Relaxed crystal structures

SrPd3Ag2 (P6/mmm), relaxed in r2SCAN:
{"group": "P6/mmm", "cell": {"a": 5.519, "c": 4.461}, "sites": [["Sr", "1a", 0, 0, 0], ["Pd", "3g", 0.5, 0, 0.5], ["Ag", "2c", "1/3", "2/3", 0]]}

SrMg3Zn2 (P6/mmm), relaxed in r2SCAN:
{"group": "P6/mmm", "cell": {"a": 6.043, "c": 4.497}, "sites": [["Sr", "1a", 0, 0, 0], ["Mg", "3g", 0.5, 0, 0.5], ["Zn", "2c", "1/3", "2/3", 0]]}

SrMg3Cd2 (P6/mmm), relaxed in r2SCAN:
{"group": "P6/mmm", "cell": {"a": 6.142, "c": 4.808}, "sites": [["Sr", "1a", 0, 0, 0], ["Mg", "3g", 0.5, 0, 0.5], ["Cd", "2c", "1/3", "2/3", 0]]}

SrMg3Ag2 (P6/mmm), relaxed in r2SCAN:
{"group": "P6/mmm", "cell": {"a": 6.093, "c": 4.517}, "sites": [["Sr", "1a", 0, 0, 0], ["Mg", "3g", 0.5, 0, 0.5], ["Ag", "2c", "1/3", "2/3", 0]]}

SrMg3Ga2 (P6/mmm), relaxed in r2SCAN:
{"group": "P6/mmm", "cell": {"a": 6.135, "c": 4.452}, "sites": [["Sr", "1a", 0, 0, 0], ["Mg", "3g", 0.5, 0, 0.5], ["Ga", "2c", "1/3", "2/3", 0]]}

SrMg2Cd3 (P6/mmm), relaxed in r2SCAN:
{"group": "P6/mmm", "cell": {"a": 6.065, "c": 4.751}, "sites": [["Sr", "1a", 0, 0, 0], ["Cd", "3g", 0.5, 0, 0.5], ["Mg", "2c", "1/3", "2/3", 0]]}

SrZn3Al2 (P6/mmm), relaxed in r2SCAN:
{"group": "P6/mmm", "cell": {"a": 5.644, "c": 4.125}, "sites": [["Sr", "1a", 0, 0, 0], ["Zn", "3g", 0.5, 0, 0.5], ["Al", "2c", "1/3", "2/3", 0]]}

SrMg3Hg2 (P6/mmm), relaxed in r2SCAN:
{"group": "P6/mmm", "cell": {"a": 6.152, "c": 4.67}, "sites": [["Sr", "1a", 0, 0, 0], ["Mg", "3g", 0.5, 0, 0.5], ["Hg", "2c", "1/3", "2/3", 0]]}

SrCa3Cd2 (P6/mmm), relaxed in r2SCAN:
{"group": "P6/mmm", "cell": {"a": 7.546, "c": 4.705}, "sites": [["Sr", "1a", 0, 0, 0], ["Ca", "3g", 0.5, 0, 0.5], ["Cd", "2c", "1/3", "2/3", 0]]}
